Relaxed structures from a DFT study of Al at the coincidence interface of Cu(111) with N-terminated WC-type TaN(0001)

They can include metastable forms and reference structures, such as a clean host or a free molecule. Learned potentials proposed many of the starting structures, and made any amorphous part.

A periodic cell (AlCu83N36Ta27), relaxed in r2SCAN with the first 30 atoms held:
147
Lattice="7.5849 4.3791 0 -7.5849 4.3791 0 0 0 23.9352" pbc="T T T"
Ta 0.839 1.458 19.832
Ta -1.682 2.921 19.832
Ta 3.375 2.921 19.832
Ta -4.218 4.385 19.832
Ta 0.839 4.386 19.832
Ta 5.896 4.386 19.832
Ta -1.69 5.837 19.832
Ta 3.367 5.837 19.832
Ta 0.846 7.3 19.832
N -3.373 2.922 20.979
N 1.684 2.921 20.979
N -0.844 7.301 20.979
N -0.844 1.462 21.097
N -5.901 4.381 21.088
N -0.844 4.381 21.088
N 4.212 4.381 21.088
N -3.372 5.841 21.097
N 1.684 5.841 21.097
Cu 0.449 0.778 22.65
Cu -0.899 2.923 22.65
Cu 4.158 2.923 22.65
Cu -4.611 5.063 22.65
Cu 0.446 5.063 22.65
Cu 5.502 5.063 22.65
Cu -2.079 5.157 22.65
Cu 2.977 5.157 22.65
Cu 1.63 7.302 22.65
Cu -3.373 2.922 22.855
Cu 1.684 2.921 22.855
Cu -0.844 7.301 22.855
Cu -2.104 2.174 0.841
Cu 0.397 2.2 0.839
Cu 2.953 2.174 0.84
Cu -5.902 4.384 0.774
Cu -3.359 4.401 0.839
Cu -0.846 4.384 0.774
Cu 1.698 4.401 0.84
Cu 4.21 4.385 0.774
Cu 6.755 4.401 0.839
Cu -2.131 6.579 0.84
Cu 0.424 6.552 0.84
Cu 2.925 6.58 0.84
Cu -0.845 1.47 2.904
Cu 1.68 1.463 2.884
Cu -4.64 3.665 2.885
Cu -2.104 3.66 2.883
Cu 0.416 3.664 2.882
Cu 2.954 3.661 2.883
Cu 5.471 3.664 2.882
Cu -3.375 5.85 2.904
Cu -0.85 5.842 2.884
Cu 4.207 5.844 2.883
Cu 1.682 5.851 2.904
Cu 0.425 8.039 2.882
Cu -0.844 2.936 4.949
Cu 0.419 5.124 4.947
Cu 5.475 5.126 4.946
Cu -0.845 7.314 4.947
Cu 0.42 0.744 4.952
Cu -3.374 2.936 4.954
Cu 1.685 2.933 4.951
Cu 4.211 2.935 4.952
Cu -4.638 5.125 4.953
Cu -2.113 5.123 4.953
Cu 2.945 5.126 4.951
Cu 1.684 7.316 4.953
Cu -2.103 2.212 7.015
Cu 0.418 2.205 7.017
Cu 2.955 2.208 7.025
Cu -5.897 4.402 7.006
Cu -3.381 4.407 7.026
Cu -0.845 4.4 6.994
Cu 1.68 4.405 7.014
Cu 4.211 4.403 6.992
Cu 6.736 4.406 7.01
Cu -2.113 6.583 7.017
Cu 0.425 6.59 7.011
Cu 2.944 6.588 7.025
Cu -0.853 1.492 9.116
Cu 1.7 1.469 9.079
Cu -4.658 3.681 9.094
Cu -2.102 3.698 9.056
Cu 0.396 3.67 9.06
Cu 2.953 3.703 9.055
Cu 5.458 3.671 9.052
Cu 4.227 5.848 9.063
Cu -0.826 5.851 9.058
Cu 1.682 5.862 9.118
Cu 0.42 8.075 9.053
Cu -3.377 5.866 9.152
Cu 1.69 2.943 10.979
Cu -3.374 2.961 10.985
Cu -0.85 7.327 10.98
Cu 0.388 0.807 11.157
Cu -0.896 2.948 11.187
Cu 4.181 2.998 11.157
Cu 0.455 5.077 11.192
Cu 5.49 5.114 11.19
Cu -2.048 5.183 11.166
Cu 2.966 5.193 11.189
Cu 1.608 7.294 11.162
Al -4.636 5.124 11.367
N -5.846 4.392 12.704
N -0.846 4.379 12.745
N 4.216 4.38 12.749
N -3.406 5.8 12.714
N -0.84 1.458 12.755
N 1.692 5.844 12.752
N -3.38 2.94 12.865
N 1.699 2.9 12.855
N -0.838 7.293 12.853
Ta 0.838 1.458 14.018
Ta -1.677 2.919 14.01
Ta 3.379 2.925 14.017
Ta 0.842 4.383 14.008
Ta 5.903 4.377 14.006
Ta -1.692 5.834 14.012
Ta 3.369 5.833 14.01
Ta 0.853 7.304 14.011
Ta -4.205 4.366 14.069
N -0.841 1.461 15.502
N -3.367 2.915 15.515
N 1.687 2.919 15.504
N -5.903 4.378 15.506
N -0.841 4.382 15.497
N 4.214 4.379 15.501
N -3.367 5.842 15.507
N 1.684 5.84 15.498
N -0.84 7.296 15.5
Ta 0.843 1.461 16.923
Ta -1.684 2.92 16.923
Ta 3.372 2.921 16.923
Ta -4.213 4.38 16.932
Ta 0.843 4.38 16.92
Ta 5.9 4.379 16.92
Ta -1.684 5.84 16.921
Ta 3.371 5.838 16.923
Ta 0.842 7.298 16.921
N -0.843 1.461 18.343
N -3.371 2.919 18.339
N 1.685 2.921 18.337
N -5.901 4.38 18.344
N -0.843 4.381 18.342
N 4.214 4.38 18.341
N -3.37 5.842 18.345
N 1.685 5.84 18.343
N -0.843 7.3 18.336

A periodic cell (AlCu83N36Ta27), relaxed in r2SCAN with the first 30 atoms held:
147
Lattice="7.5849 4.3791 0 -7.5849 4.3791 0 0 0 23.9352" pbc="T T T"
Ta 0.839 1.458 19.832
Ta -1.682 2.921 19.832
Ta 3.375 2.921 19.832
Ta -4.218 4.385 19.832
Ta 0.839 4.386 19.832
Ta 5.896 4.386 19.832
Ta -1.69 5.837 19.832
Ta 3.367 5.837 19.832
Ta 0.846 7.3 19.832
N -3.373 2.922 20.979
N 1.684 2.921 20.979
N -0.844 7.301 20.979
N -0.844 1.462 21.097
N -5.901 4.381 21.088
N -0.844 4.381 21.088
N 4.212 4.381 21.088
N -3.372 5.841 21.097
N 1.684 5.841 21.097
Cu 0.449 0.778 22.65
Cu -0.899 2.923 22.65
Cu 4.158 2.923 22.65
Cu -4.611 5.063 22.65
Cu 0.446 5.063 22.65
Cu 5.502 5.063 22.65
Cu -2.079 5.157 22.65
Cu 2.977 5.157 22.65
Cu 1.63 7.302 22.65
Cu -3.373 2.922 22.855
Cu 1.684 2.921 22.855
Cu -0.844 7.301 22.855
Cu -2.105 2.166 0.84
Cu 0.397 2.192 0.84
Cu 2.953 2.166 0.839
Cu -5.903 4.377 0.775
Cu -3.359 4.393 0.841
Cu -0.846 4.377 0.775
Cu 1.697 4.393 0.84
Cu 4.21 4.376 0.774
Cu 6.754 4.393 0.841
Cu 0.424 6.546 0.84
Cu -2.131 6.572 0.841
Cu 2.925 6.572 0.841
Cu 1.68 1.449 2.884
Cu -0.846 1.456 2.905
Cu -2.103 3.645 2.884
Cu 0.416 3.65 2.884
Cu 2.953 3.645 2.883
Cu 5.472 3.65 2.885
Cu -4.641 3.65 2.885
Cu -3.375 5.835 2.905
Cu -0.849 5.827 2.884
Cu 1.682 5.836 2.905
Cu 4.207 5.827 2.885
Cu 0.425 8.025 2.884
Cu 0.419 0.726 4.953
Cu -3.372 2.913 4.952
Cu -0.841 2.914 4.953
Cu 1.684 2.913 4.953
Cu 4.21 2.914 4.953
Cu -4.638 5.106 4.952
Cu -2.11 5.102 4.952
Cu 0.42 5.102 4.952
Cu 2.945 5.101 4.953
Cu 5.475 5.104 4.951
Cu -0.844 7.292 4.951
Cu 1.685 7.294 4.952
Cu -2.097 2.186 7.017
Cu 0.422 2.18 7.031
Cu 2.952 2.186 7.029
Cu -5.9 4.372 7
Cu -3.379 4.38 7.016
Cu -0.845 4.374 7
Cu 1.681 4.373 7.029
Cu 4.214 4.374 7
Cu 6.74 4.38 7.016
Cu -2.114 6.558 7.017
Cu 0.427 6.56 7.015
Cu 2.946 6.553 7.017
Cu 1.705 1.424 9.079
Cu -0.844 1.452 9.13
Cu -4.655 3.626 9.06
Cu 0.388 3.643 9.079
Cu 5.466 3.64 9.061
Cu -2.111 3.671 9.059
Cu 2.967 3.675 9.078
Cu -3.367 5.833 9.13
Cu -0.833 5.824 9.061
Cu 1.685 5.837 9.13
Cu 4.24 5.824 9.06
Cu 0.426 8.036 9.061
Cu -3.371 2.915 10.986
Al 1.686 2.914 11.026
Cu -0.843 7.294 10.989
Cu 0.432 0.757 11.188
Cu -0.909 2.913 11.188
Cu 4.18 2.907 11.188
Cu -4.601 5.048 11.189
Cu -2.078 5.148 11.19
Cu 0.445 5.078 11.189
Cu 5.502 5.057 11.191
Cu 2.982 5.162 11.188
Cu 1.634 7.296 11.19
N -5.898 4.384 12.75
N -0.844 4.379 12.749
N 4.21 4.383 12.749
N -0.843 1.465 12.755
N 1.684 2.921 12.846
N -3.377 5.842 12.755
N 1.685 5.838 12.755
N -3.373 2.922 12.861
N -0.844 7.301 12.864
Ta 0.838 1.454 14.025
Ta -1.68 2.921 14.011
Ta 3.378 2.922 14.025
Ta -4.217 4.386 14.011
Ta 0.838 4.386 14.025
Ta 5.897 4.383 14.012
Ta -1.688 5.838 14.012
Ta 3.366 5.835 14.011
Ta 0.845 7.301 14.012
N -0.843 1.461 15.503
N -3.372 2.921 15.505
N 1.685 2.921 15.505
N -5.902 4.381 15.502
N -0.843 4.382 15.502
N 4.213 4.38 15.502
N -3.371 5.842 15.503
N 1.683 5.841 15.503
N -0.844 7.3 15.511
Ta 0.842 1.462 16.924
Ta -1.687 2.921 16.922
Ta 3.37 2.921 16.924
Ta -4.215 4.381 16.922
Ta 0.842 4.381 16.924
Ta 5.898 4.381 16.923
Ta -1.687 5.841 16.923
Ta 3.37 5.841 16.922
Ta 0.841 7.301 16.923
N -0.844 1.462 18.343
N -3.372 2.921 18.337
N 1.684 2.921 18.338
N -5.9 4.381 18.342
N -0.844 4.381 18.343
N 4.212 4.382 18.342
N -3.373 5.841 18.344
N 1.685 5.841 18.344
N -0.844 7.301 18.337

A periodic cell (AlCu83N36Ta27), relaxed in r2SCAN with the first 30 atoms held:
147
Lattice="7.5849 4.3791 0 -7.5849 4.3791 0 0 0 23.9352" pbc="T T T"
Ta 0.839 1.458 19.832
Ta -1.682 2.921 19.832
Ta 3.375 2.921 19.832
Ta -4.218 4.385 19.832
Ta 0.839 4.386 19.832
Ta 5.896 4.386 19.832
Ta -1.69 5.837 19.832
Ta 3.367 5.837 19.832
Ta 0.846 7.3 19.832
N -3.373 2.922 20.979
N 1.684 2.921 20.979
N -0.844 7.301 20.979
N -0.844 1.462 21.097
N -5.901 4.381 21.088
N -0.844 4.381 21.088
N 4.212 4.381 21.088
N -3.372 5.841 21.097
N 1.684 5.841 21.097
Cu 0.449 0.778 22.65
Cu -0.899 2.923 22.65
Cu 4.158 2.923 22.65
Cu -4.611 5.063 22.65
Cu 0.446 5.063 22.65
Cu 5.502 5.063 22.65
Cu -2.079 5.157 22.65
Cu 2.977 5.157 22.65
Cu 1.63 7.302 22.65
Cu -3.373 2.922 22.855
Cu 1.684 2.921 22.855
Cu -0.844 7.301 22.855
Cu -2.102 2.169 0.837
Cu 0.398 2.194 0.837
Cu 2.954 2.169 0.838
Cu -5.901 4.379 0.774
Cu -3.358 4.397 0.839
Cu -0.845 4.379 0.772
Cu 1.7 4.397 0.837
Cu 4.212 4.38 0.774
Cu 6.756 4.395 0.839
Cu 0.426 6.547 0.837
Cu -2.131 6.575 0.839
Cu 2.928 6.575 0.84
Cu -0.843 1.461 2.901
Cu 1.682 1.454 2.88
Cu -4.637 3.656 2.883
Cu -2.101 3.652 2.879
Cu 0.42 3.655 2.875
Cu 2.956 3.652 2.88
Cu 5.476 3.656 2.883
Cu -3.373 5.842 2.904
Cu -0.847 5.833 2.88
Cu 1.686 5.841 2.901
Cu 4.214 5.835 2.882
Cu 0.428 8.027 2.88
Cu 0.422 0.725 4.944
Cu -0.839 2.923 4.942
Cu 1.687 2.92 4.943
Cu -4.637 5.112 4.949
Cu -2.109 5.112 4.947
Cu 0.422 5.11 4.942
Cu 2.956 5.113 4.944
Cu -0.841 7.296 4.95
Cu -3.367 2.922 4.95
Cu 4.215 2.924 4.95
Cu 5.482 5.111 4.951
Cu 1.69 7.298 4.951
Cu -2.097 2.191 7.015
Cu 0.421 2.173 7.005
Cu 2.957 2.194 7.017
Cu -5.897 4.377 6.998
Cu -3.378 4.391 7.016
Cu -0.846 4.384 6.991
Cu 1.694 4.391 7.004
Cu 4.22 4.383 7
Cu 6.742 4.38 7.017
Cu -2.112 6.565 7.017
Cu 0.433 6.57 7.016
Cu 2.954 6.566 7.02
Cu 1.714 1.434 9.07
Cu -0.845 1.452 9.134
Cu -4.653 3.644 9.067
Al 0.406 3.644 9.065
Cu 5.463 3.646 9.067
Cu -2.113 3.675 9.064
Cu 2.974 3.674 9.073
Cu -3.365 5.841 9.132
Cu -0.828 5.839 9.066
Cu 4.233 5.825 9.067
Cu 1.695 5.851 9.138
Cu 0.431 8.054 9.067
Cu -3.369 2.92 10.991
Cu 1.703 2.917 10.997
Cu -0.836 7.305 10.992
Cu 0.45 0.781 11.201
Cu -0.896 2.921 11.198
Cu 4.172 2.916 11.195
Cu -4.599 5.065 11.195
Cu 0.456 5.068 11.204
Cu 5.508 5.062 11.196
Cu -2.076 5.159 11.2
Cu 2.982 5.16 11.203
Cu 1.638 7.305 11.197
N -0.843 1.462 12.759
N -5.899 4.385 12.751
N -0.841 4.383 12.753
N 4.214 4.384 12.751
N -3.372 5.842 12.758
N 1.685 5.844 12.761
N -3.371 2.922 12.867
N 1.683 2.923 12.872
N -0.843 7.303 12.868
Ta 0.84 1.458 14.017
Ta -1.68 2.924 14.015
Ta 3.376 2.924 14.015
Ta -4.215 4.386 14.014
Ta 0.841 4.386 14.02
Ta 5.896 4.386 14.015
Ta -1.688 5.839 14.015
Ta 3.368 5.838 14.016
Ta 0.848 7.302 14.014
N -0.843 1.463 15.505
N -3.371 2.922 15.509
N 1.685 2.923 15.51
N -5.9 4.382 15.504
N -0.843 4.382 15.504
N 4.213 4.382 15.504
N -3.372 5.842 15.504
N 1.685 5.842 15.505
N -0.844 7.302 15.509
Ta 0.842 1.463 16.924
Ta -1.687 2.922 16.924
Ta 3.37 2.922 16.924
Ta -4.214 4.382 16.923
Ta 0.842 4.382 16.924
Ta 5.899 4.382 16.924
Ta -1.686 5.842 16.923
Ta 3.371 5.842 16.924
Ta 0.842 7.301 16.924
N -0.844 1.463 18.344
N -3.372 2.922 18.337
N 1.685 2.922 18.338
N -5.9 4.382 18.343
N -0.844 4.382 18.343
N 4.213 4.382 18.343
N -3.372 5.841 18.344
N 1.685 5.842 18.344
N -0.844 7.301 18.337

A periodic cell (AlCu83N36Ta27), relaxed in r2SCAN with the first 30 atoms held:
147
Lattice="7.5849 4.3791 0 -7.5849 4.3791 0 0 0 23.9352" pbc="T T T"
Ta 0.839 1.458 19.832
Ta -1.682 2.921 19.832
Ta 3.375 2.921 19.832
Ta -4.218 4.385 19.832
Ta 0.839 4.386 19.832
Ta 5.896 4.386 19.832
Ta -1.69 5.837 19.832
Ta 3.367 5.837 19.832
Ta 0.846 7.3 19.832
N -3.373 2.922 20.979
N 1.684 2.921 20.979
N -0.844 7.301 20.979
N -0.844 1.462 21.097
N -5.901 4.381 21.088
N -0.844 4.381 21.088
N 4.212 4.381 21.088
N -3.372 5.841 21.097
N 1.684 5.841 21.097
Cu 0.449 0.778 22.65
Cu -0.899 2.923 22.65
Cu 4.158 2.923 22.65
Cu -4.611 5.063 22.65
Cu 0.446 5.063 22.65
Cu 5.502 5.063 22.65
Cu -2.079 5.157 22.65
Cu 2.977 5.157 22.65
Cu 1.63 7.302 22.65
Cu -3.373 2.922 22.855
Cu 1.684 2.921 22.855
Cu -0.844 7.301 22.855
Cu -2.102 2.17 0.837
Cu 0.399 2.197 0.838
Cu 2.955 2.171 0.839
Cu -5.901 4.38 0.773
Cu -3.358 4.397 0.838
Cu -0.844 4.38 0.773
Cu 1.7 4.397 0.839
Cu 4.212 4.38 0.773
Cu 6.756 4.397 0.837
Cu 0.426 6.549 0.838
Cu -2.129 6.575 0.839
Cu 2.927 6.576 0.84
Cu -0.842 1.464 2.897
Cu 1.684 1.457 2.88
Cu -4.638 3.658 2.882
Cu -2.1 3.653 2.879
Cu 0.421 3.657 2.881
Cu 2.959 3.654 2.881
Cu 5.478 3.657 2.88
Cu -3.37 5.843 2.902
Cu -0.844 5.833 2.881
Cu 1.686 5.843 2.902
Cu 4.212 5.836 2.881
Cu 0.429 8.032 2.88
Cu 0.423 0.734 4.943
Cu -3.371 2.925 4.946
Cu -0.839 2.923 4.943
Cu 1.693 2.925 4.945
Cu 4.22 2.925 4.949
Cu -4.634 5.116 4.948
Cu -2.106 5.11 4.949
Cu 0.425 5.112 4.948
Cu 2.953 5.115 4.949
Cu 5.482 5.114 4.943
Cu -0.839 7.297 4.946
Cu 1.687 7.303 4.949
Cu -2.103 2.199 7.006
Cu 0.43 2.193 7.006
Cu 2.965 2.198 7.017
Cu -5.895 4.384 6.995
Cu -3.375 4.391 7.017
Cu -0.839 4.384 6.994
Cu 1.691 4.391 7.017
Cu 4.218 4.383 6.995
Cu 6.744 4.38 7.006
Cu -2.105 6.562 7.018
Cu 0.432 6.569 7.018
Cu 2.947 6.57 7.018
Cu 1.719 1.448 9.066
Al -0.838 1.465 9.128
Cu -4.648 3.646 9.066
Cu 5.456 3.638 9.067
Cu -2.1 3.686 9.067
Cu 0.41 3.661 9.067
Cu 2.958 3.675 9.066
Cu -3.365 5.844 9.132
Cu -0.821 5.831 9.066
Cu 1.691 5.845 9.133
Cu 4.223 5.825 9.068
Cu 0.441 8.046 9.067
Cu -3.364 2.92 10.992
Cu 1.684 2.923 10.992
Cu -0.837 7.308 10.992
Cu 0.454 0.783 11.203
Cu -0.895 2.924 11.203
Cu 4.157 2.919 11.195
Cu -4.598 5.064 11.195
Cu 0.453 5.074 11.196
Cu 5.509 5.064 11.203
Cu -2.076 5.166 11.195
Cu 2.973 5.156 11.196
Cu 1.641 7.298 11.197
N -0.844 1.464 12.764
N -5.897 4.382 12.754
N -0.843 4.387 12.754
N 4.211 4.383 12.754
N -3.372 5.843 12.759
N 1.685 5.843 12.759
N -3.372 2.922 12.868
N 1.684 2.924 12.868
N -0.843 7.303 12.868
Ta 0.841 1.458 14.018
Ta -1.681 2.924 14.018
Ta 3.376 2.923 14.015
Ta -4.216 4.386 14.015
Ta 0.841 4.385 14.015
Ta 5.897 4.385 14.018
Ta -1.689 5.837 14.016
Ta 3.369 5.838 14.015
Ta 0.847 7.302 14.015
N -0.843 1.463 15.505
N -3.371 2.922 15.51
N 1.685 2.922 15.51
N -5.9 4.382 15.504
N -0.844 4.382 15.504
N 4.213 4.382 15.504
N -3.372 5.842 15.505
N 1.685 5.842 15.504
N -0.843 7.301 15.51
Ta 0.842 1.463 16.924
Ta -1.687 2.922 16.924
Ta 3.37 2.922 16.924
Ta -4.214 4.382 16.924
Ta 0.842 4.382 16.924
Ta 5.899 4.382 16.924
Ta -1.686 5.842 16.924
Ta 3.371 5.842 16.924
Ta 0.842 7.301 16.924
N -0.844 1.462 18.344
N -3.372 2.922 18.338
N 1.685 2.922 18.338
N -5.9 4.382 18.343
N -0.844 4.382 18.343
N 4.213 4.382 18.343
N -3.372 5.841 18.344
N 1.684 5.841 18.344
N -0.844 7.301 18.338

A slab (AlCu84N36Ta27), relaxed in r2SCAN with the first 30 atoms held:
148
Lattice="7.5849 4.3791 0 -7.5849 4.3791 0 0 0 35.15" pbc="T T F"
Ta 0.838 1.462 13.418
Ta -1.683 2.925 13.418
Ta 3.374 2.925 13.418
Ta -4.218 4.389 13.418
Ta 0.839 4.39 13.418
Ta 5.895 4.39 13.418
Ta -1.69 5.841 13.418
Ta 3.366 5.841 13.418
Ta 0.846 7.304 13.418
N -3.373 2.926 14.565
N 1.684 2.925 14.565
N -0.845 7.305 14.565
N -0.845 1.466 14.683
N -5.901 4.385 14.675
N -0.845 4.385 14.675
N 4.212 4.385 14.675
N -3.373 5.845 14.683
N 1.684 5.845 14.683
Cu 0.448 0.782 16.236
Cu -0.899 2.927 16.236
Cu 4.157 2.927 16.236
Cu -4.612 5.067 16.236
Cu 0.445 5.067 16.236
Cu 5.502 5.067 16.236
Cu -2.08 5.161 16.236
Cu 2.977 5.161 16.236
Cu 1.629 7.306 16.236
Cu -3.373 2.926 16.441
Cu 1.684 2.925 16.441
Cu -0.845 7.305 16.441
Al -0.003 0.009 5.389
N -0.791 1.372 6.366
N -6.014 4.387 6.366
N -0.79 7.403 6.366
N -3.374 2.934 6.478
N 1.669 2.906 6.501
N -0.853 4.389 6.479
N 4.236 4.388 6.5
N -3.374 5.847 6.476
N 1.669 5.87 6.502
Ta -1.669 2.893 7.521
Ta 3.371 2.922 7.535
Ta -4.25 4.386 7.519
Ta 0.835 4.385 7.537
Ta 3.372 5.849 7.537
Ta -1.671 5.875 7.519
Ta 0.87 1.518 7.621
Ta 5.837 4.386 7.622
Ta 0.869 7.255 7.621
N -0.851 1.477 9.084
N -3.371 2.928 9.094
N 1.685 2.928 9.122
N -5.889 4.385 9.084
N -0.848 4.385 9.094
N 4.209 4.385 9.122
N -3.371 5.841 9.093
N 1.685 5.842 9.121
N -0.851 7.294 9.084
Ta 0.84 1.465 10.513
Ta -1.69 2.93 10.499
Ta 3.37 2.924 10.513
Ta -4.211 4.385 10.498
Ta 0.839 4.385 10.514
Ta 5.899 4.385 10.514
Ta -1.69 5.841 10.498
Ta 3.37 5.847 10.514
Ta 0.84 7.306 10.513
N -0.846 1.468 11.93
N -3.372 2.927 11.922
N 1.684 2.926 11.925
N -5.899 4.385 11.929
N -0.847 4.386 11.927
N 4.211 4.385 11.93
N -3.372 5.843 11.928
N 1.684 5.845 11.931
N -0.846 7.303 11.924
Cu -5.901 4.384 18.298
Cu -0.845 4.385 18.298
Cu 4.212 4.384 18.298
Cu -2.102 2.175 18.366
Cu 0.399 2.2 18.366
Cu 2.954 2.175 18.366
Cu -3.358 4.401 18.365
Cu 1.699 4.401 18.365
Cu 6.756 4.401 18.365
Cu -2.13 6.579 18.366
Cu 0.426 6.554 18.366
Cu 2.927 6.579 18.366
Cu -0.844 1.466 20.435
Cu 1.681 1.458 20.412
Cu -4.641 3.66 20.411
Cu -2.101 3.656 20.411
Cu 0.416 3.66 20.411
Cu 2.956 3.656 20.411
Cu 5.473 3.66 20.411
Cu -3.373 5.845 20.435
Cu -0.847 5.837 20.412
Cu 1.684 5.845 20.435
Cu 4.21 5.837 20.412
Cu 0.427 8.035 20.411
Cu 0.423 0.735 22.487
Cu -3.37 2.926 22.474
Cu -0.842 2.928 22.486
Cu 1.687 2.926 22.474
Cu 4.215 2.928 22.487
Cu -4.636 5.115 22.487
Cu -2.105 5.115 22.487
Cu 0.42 5.115 22.487
Cu 2.951 5.115 22.487
Cu 5.477 5.115 22.487
Cu -0.842 7.305 22.474
Cu 1.687 7.307 22.486
Cu -2.106 2.197 24.549
Cu 0.424 2.197 24.549
Cu 2.951 2.197 24.549
Cu -3.369 4.385 24.549
Cu 1.687 4.385 24.549
Cu 6.744 4.385 24.549
Cu -2.104 6.576 24.549
Cu 0.422 6.576 24.549
Cu 2.952 6.576 24.549
Cu -5.898 4.386 24.551
Cu -0.842 4.386 24.551
Cu 4.215 4.386 24.551
Cu -0.839 1.468 26.608
Cu 1.689 1.467 26.61
Cu -4.631 3.657 26.61
Cu -2.103 3.657 26.609
Cu 0.425 3.657 26.61
Cu 2.953 3.657 26.609
Cu 5.482 3.657 26.61
Cu -3.367 5.847 26.608
Cu -0.839 5.847 26.61
Cu 1.69 5.847 26.608
Cu 4.218 5.846 26.609
Cu 0.425 8.036 26.609
Cu 0.424 0.737 28.651
Cu -3.368 2.927 28.651
Cu -0.84 2.927 28.651
Cu 1.689 2.927 28.651
Cu 4.217 2.927 28.651
Cu -4.632 5.116 28.651
Cu -2.104 5.116 28.651
Cu 0.424 5.116 28.651
Cu 2.953 5.116 28.651
Cu 5.481 5.116 28.651
Cu -0.839 7.306 28.651
Cu 1.689 7.306 28.651

A slab (AlCu83N36Ta27), relaxed in r2SCAN with the first 30 atoms held:
147
Lattice="7.5849 4.3791 0 -7.5849 4.3791 0 0 0 35.15" pbc="T T F"
Ta 0.838 1.462 13.418
Ta -1.683 2.925 13.418
Ta 3.374 2.925 13.418
Ta -4.218 4.389 13.418
Ta 0.839 4.39 13.418
Ta 5.895 4.39 13.418
Ta -1.69 5.841 13.418
Ta 3.366 5.841 13.418
Ta 0.846 7.304 13.418
N -3.373 2.926 14.565
N 1.684 2.925 14.565
N -0.845 7.305 14.565
N -0.845 1.466 14.683
N -5.901 4.385 14.675
N -0.845 4.385 14.675
N 4.212 4.385 14.675
N -3.373 5.845 14.683
N 1.684 5.845 14.683
Cu 0.448 0.782 16.236
Cu -0.899 2.927 16.236
Cu 4.157 2.927 16.236
Cu -4.612 5.067 16.236
Cu 0.445 5.067 16.236
Cu 5.502 5.067 16.236
Cu -2.08 5.161 16.236
Cu 2.977 5.161 16.236
Cu 1.629 7.306 16.236
Cu -3.373 2.926 16.441
Cu 1.684 2.925 16.441
Cu -0.845 7.305 16.441
N -0.844 1.464 6.495
N -3.372 2.924 6.496
N 1.685 2.924 6.496
N -5.9 4.383 6.495
N -0.844 4.383 6.496
N 4.213 4.383 6.495
N -3.372 5.843 6.495
N 1.685 5.843 6.495
N -0.844 7.303 6.496
Ta 0.84 1.467 7.539
Ta -1.688 2.926 7.539
Ta 3.369 2.926 7.539
Ta -4.216 4.386 7.539
Ta 0.84 4.386 7.539
Ta 5.897 4.386 7.539
Ta -1.688 5.846 7.539
Ta 3.368 5.846 7.539
Ta 0.84 7.305 7.539
N -0.845 1.466 9.103
N -3.373 2.926 9.104
N 1.683 2.926 9.104
N -5.902 4.386 9.103
N -0.845 4.386 9.103
N 4.212 4.386 9.103
N -3.373 5.845 9.103
N 1.683 5.845 9.103
N -0.845 7.305 9.104
Ta 0.841 1.466 10.509
Ta -1.688 2.925 10.509
Ta 3.369 2.925 10.509
Ta -4.216 4.385 10.509
Ta 0.841 4.385 10.509
Ta 5.897 4.385 10.509
Ta -1.687 5.845 10.509
Ta 3.369 5.845 10.509
Ta 0.84 7.305 10.509
N -0.845 1.466 11.931
N -3.373 2.925 11.925
N 1.684 2.925 11.925
N -5.901 4.385 11.931
N -0.845 4.385 11.931
N 4.212 4.385 11.93
N -3.373 5.845 11.931
N 1.684 5.845 11.931
N -0.845 7.305 11.925
Cu -5.901 4.385 18.299
Cu -0.845 4.385 18.298
Cu 4.212 4.384 18.298
Cu -2.103 2.175 18.366
Cu 0.398 2.201 18.366
Cu 2.954 2.175 18.367
Cu -3.358 4.402 18.366
Cu 1.698 4.401 18.365
Cu 6.755 4.401 18.366
Cu -2.129 6.58 18.367
Cu 0.426 6.555 18.366
Cu 2.927 6.579 18.366
Cu -0.847 1.467 20.436
Cu 1.679 1.459 20.411
Cu -4.642 3.66 20.411
Cu -2.102 3.657 20.411
Cu 0.414 3.661 20.412
Cu 2.955 3.657 20.411
Cu 5.472 3.661 20.412
Cu -3.373 5.846 20.435
Cu -0.847 5.838 20.412
Cu 1.683 5.844 20.436
Cu 4.209 5.837 20.412
Cu 0.427 8.036 20.411
Cu 0.421 0.738 22.486
Cu -3.37 2.925 22.474
Cu -0.844 2.93 22.488
Cu 1.685 2.928 22.474
Cu 4.215 2.93 22.486
Cu -4.637 5.116 22.484
Cu -2.105 5.117 22.486
Cu 0.42 5.116 22.491
Cu 2.95 5.114 22.488
Cu 5.476 5.115 22.491
Cu -0.84 7.307 22.475
Cu 1.686 7.307 22.486
Cu 0.415 2.198 24.549
Cu 2.945 2.197 24.542
Cu -5.905 4.384 24.546
Cu -3.374 4.383 24.543
Cu -2.106 6.577 24.549
Cu 2.947 6.571 24.549
Cu -2.113 2.195 24.553
Cu -0.848 4.386 24.556
Cu 1.681 4.382 24.553
Cu 4.211 4.383 24.556
Cu 6.739 4.386 24.554
Cu 0.419 6.574 24.554
Cu -0.842 1.469 26.616
Cu 1.689 1.466 26.605
Cu -4.635 3.661 26.605
Cu -2.109 3.658 26.611
Cu 0.421 3.656 26.617
Cu 2.949 3.655 26.611
Cu 5.478 3.655 26.617
Cu -3.374 5.845 26.603
Cu -0.844 5.847 26.617
Cu 1.687 5.847 26.616
Cu 4.212 5.847 26.617
Cu 0.423 8.037 26.612
Cu 0.416 0.738 28.669
Cu -3.368 2.924 28.669
Cu -0.844 2.928 28.655
Cu 1.684 2.931 28.669
Cu 4.216 2.931 28.668
Cu -2.103 5.117 28.668
Cu 0.421 5.116 28.655
Cu 2.95 5.116 28.655
Cu 5.477 5.117 28.655
Cu -0.842 7.307 28.656
Cu 1.683 7.302 28.669
Al -4.635 5.117 28.798
